Relaxed point defects in Cu3NbSe4 (P-43m)

Each is one defect in a periodic cell, named by the atoms that it adds and removes. Nearby atoms may have rearranged, and its site needn't be the most stable one. Unless it was free, the lattice is the bulk crystal's, which may come from another functional.

One Se vacancy (Cu24Nb8Se31), relaxed in r2SCAN:
63
Lattice="11.3258 0 0 0 11.3258 0 11.3258 11.3258 11.3258" pbc="T T T"
Cu 2.772 2.772 0.113
Se 7.105 1.413 1.413
Se 9.989 4.195 1.396
Se 4.251 4.251 1.423
Se 1.413 7.105 1.413
Se 7.073 7.073 1.414
Se 9.898 9.898 1.387
Se 4.195 9.989 1.396
Cu 5.726 2.831 2.831
Nb 8.552 2.81 2.81
Cu 11.439 2.772 2.772
Cu 8.546 5.647 2.794
Cu 2.831 5.726 2.831
Cu 5.647 8.546 2.794
Nb 8.491 8.491 2.813
Cu 11.318 8.518 2.82
Nb 2.81 8.552 2.81
Cu 8.518 11.318 2.82
Cu 2.772 11.439 2.772
Nb 2.93 2.93 2.93
Se 7.155 4.23 4.23
Se 9.914 7.089 4.225
Se 4.23 7.155 4.23
Se 7.089 9.914 4.225
Se 12.722 9.989 4.195
Se 9.989 12.722 4.195
Se 12.748 4.251 4.251
Se 4.251 12.748 4.251
Cu 8.482 8.482 5.646
Cu 14.12 8.546 5.647
Cu 8.546 14.12 5.647
Cu 14.157 14.157 5.726
Se 7.066 7.066 7.066
Se 12.74 7.073 7.073
Se 9.892 9.892 7.067
Se 15.551 9.914 7.089
Se 7.073 12.74 7.073
Se 12.739 12.739 7.105
Se 9.914 15.551 7.089
Se 15.556 15.556 7.155
Nb 8.479 8.479 8.479
Cu 11.309 8.478 8.478
Nb 14.139 8.491 8.491
Cu 16.972 8.482 8.482
Cu 8.478 11.309 8.478
Cu 14.146 11.318 8.518
Nb 8.491 14.139 8.491
Cu 11.318 14.146 8.518
Cu 16.973 14.12 8.546
Cu 8.482 16.972 8.482
Cu 14.12 16.973 8.546
Nb 14.136 14.136 8.552
Se 12.713 9.898 9.898
Se 18.393 9.892 9.892
Se 9.898 12.713 9.898
Se 18.415 15.551 9.914
Se 9.892 18.393 9.892
Se 15.551 18.415 9.914
Se 15.521 12.722 9.989
Se 12.722 15.521 9.989
Cu 19.844 14.146 11.318
Cu 14.146 19.844 11.318
Cu 19.804 19.804 11.309
